Relaxed crystal structures

TbNiP2 (I-4m2), relaxed in r2SCAN:
{"group": "I-4m2", "cell": {"a": 3.819, "c": 9.115}, "sites": [["Tb", "2a", 0, 0, 0], ["Ni", "2c", 0, 0.5, 0.25], ["P", "4e", 0, 0, 0.3744]]}

Lu2NiAg (P4/mmm), relaxed in r2SCAN:
{"group": "P4/mmm", "cell": {"a": 3.347, "c": 7.102}, "sites": [["Lu", "2g", 0, 0, 0.2254], ["Ni", "1c", 0.5, 0.5, 0], ["Ag", "1d", 0.5, 0.5, 0.5]]}

Lu2NiAg (Fm-3m), relaxed in r2SCAN:
{"group": "Fm-3m", "cell": {"a": 6.837}, "sites": [["Lu", "8c", 0.25, 0.25, 0.25], ["Ni", "4a", 0, 0, 0], ["Ag", "4b", 0.5, 0.5, 0.5]]}

La2NiP (P21/m), relaxed in r2SCAN:
{"group": "P2_1/m", "cell": {"a": 5.933, "b": 4.068, "c": 8.375, "beta": 110.34}, "sites": [["La", "2e", 0.267, 0.25, 0.044], ["La", "2e", 0.2817, 0.25, 0.5939], ["Ni", "2e", 0.9589, 0.25, 0.2395], ["P", "2e", 0.8408, 0.25, 0.7043]]}
